Relaxed surfaces of CoP (Pnma)

Miller indices refer to the conventional cell with roughly a = 5.1 Å, b = 3.3 Å, c = 5.6 Å. A slab's termination, or an adsorbate's site, needn't be the most stable one. Unless it was free, the lattice is the bulk crystal's, which may come from another functional.

A (011) slab with O added as an adsorbate (Co32OP32, net moment 2.6 μB), relaxed in r2SCAN with the first 32 atoms held:
65
Lattice="5.0038 6.4324 0 -5.0038 6.4324 0 0 0 24.3093" pbc="T T F"
P -0.914 3.952 5.826
P -1.588 7.168 5.826
P 3.416 7.168 5.826
P -0.914 10.385 5.826
Co -0.03 2.057 6.746
Co -2.472 5.273 6.746
Co 2.532 5.273 6.746
Co -0.03 8.489 6.746
Co -0.063 5.832 6.911
Co -2.439 9.048 6.911
Co 2.565 9.048 6.911
Co -0.063 12.264 6.911
P 0.923 3.94 7.491
P -3.425 7.156 7.491
P 1.579 7.156 7.491
P 0.923 10.372 7.491
P -1.009 2.382 8.609
P -1.493 5.598 8.609
P 3.511 5.598 8.609
P -1.009 8.814 8.609
Co -0.008 0.547 9.416
Co -2.494 3.763 9.416
Co 2.51 3.763 9.416
Co -0.008 6.979 9.416
Co 0.013 4.226 9.622
Co -2.515 7.442 9.622
Co 2.489 7.442 9.622
Co 0.013 10.658 9.622
P 0.963 2.358 10.413
P -3.465 5.575 10.413
P 1.539 5.575 10.413
P 0.963 8.791 10.413
P -1.542 3.988 11.394
P -0.966 7.199 11.398
P 4.049 7.194 11.403
P -1.542 10.418 11.402
Co -0.015 5.337 12.188
Co -2.493 8.545 12.195
Co 2.514 8.546 12.178
Co -0.011 11.76 12.228
Co 0.008 2.59 12.379
Co -2.512 5.795 12.402
Co 2.489 5.801 12.393
Co 0.005 9.012 12.374
P 1.495 3.962 13.199
P -4.01 7.181 13.196
P 1.006 7.183 13.202
P 1.498 10.38 13.199
P -1.585 2.405 14.313
P -0.93 5.629 14.314
P 4.06 5.623 14.35
P -1.585 8.838 14.328
Co 0.053 3.735 14.881
Co 2.424 6.946 14.904
Co -2.574 6.952 14.889
Co 0.067 10.161 14.864
Co 0.025 1.075 15.05
Co -2.527 4.286 15.059
Co 2.459 4.293 15.068
Co 0.023 7.51 15.068
P 1.583 2.407 15.974
P -4.028 5.617 15.995
P 0.896 5.606 15.977
P 1.579 8.832 15.976
O 0.587 12.084 17.427

A (011) slab with CO added as an adsorbate (CCo32OP32, net moment 2.8 μB), relaxed in r2SCAN with the first 32 atoms held:
66
Lattice="5.0038 6.4324 0 -5.0038 6.4324 0 0 0 24.3093" pbc="T T F"
P -0.914 3.952 5.826
P -1.588 7.168 5.826
P 3.416 7.168 5.826
P -0.914 10.385 5.826
Co -0.03 2.057 6.746
Co -2.472 5.273 6.746
Co 2.532 5.273 6.746
Co -0.03 8.489 6.746
Co -0.063 5.832 6.911
Co -2.439 9.048 6.911
Co 2.565 9.048 6.911
Co -0.063 12.264 6.911
P 0.923 3.94 7.491
P -3.425 7.156 7.491
P 1.579 7.156 7.491
P 0.923 10.372 7.491
P -1.009 2.382 8.609
P -1.493 5.598 8.609
P 3.511 5.598 8.609
P -1.009 8.814 8.609
Co -0.008 0.547 9.416
Co -2.494 3.763 9.416
Co 2.51 3.763 9.416
Co -0.008 6.979 9.416
Co 0.013 4.226 9.622
Co -2.515 7.442 9.622
Co 2.489 7.442 9.622
Co 0.013 10.658 9.622
P 0.963 2.358 10.413
P -3.465 5.575 10.413
P 1.539 5.575 10.413
P 0.963 8.791 10.413
P -1.541 3.983 11.397
P -0.955 7.206 11.393
P 4.029 7.201 11.398
P -1.542 10.424 11.394
Co -0.013 5.341 12.192
Co -2.487 8.543 12.173
Co 2.503 8.549 12.207
Co -0.011 11.769 12.183
Co 0.004 2.579 12.389
Co -2.507 5.795 12.384
Co 2.489 5.804 12.405
Co 0.001 9.027 12.39
P 1.502 3.954 13.183
P -3.995 7.174 13.194
P 1.502 10.393 13.188
P 0.982 7.178 13.262
P -1.576 2.392 14.308
P -0.91 5.614 14.303
P 4.093 5.624 14.317
P -1.534 8.826 14.278
Co 0.075 3.718 14.879
Co -2.55 6.945 14.865
Co 2.427 6.935 14.919
Co 0.081 10.162 14.871
Co -2.516 4.292 15.044
Co 2.508 4.267 15.031
Co 0.036 1.07 15.064
Co -0.005 7.467 15.321
P 1.585 2.398 15.959
P 0.991 5.471 16.046
P -4.086 5.606 15.976
P 1.69 8.836 16.003
C -0.655 7.511 16.985
O -0.982 7.524 18.079
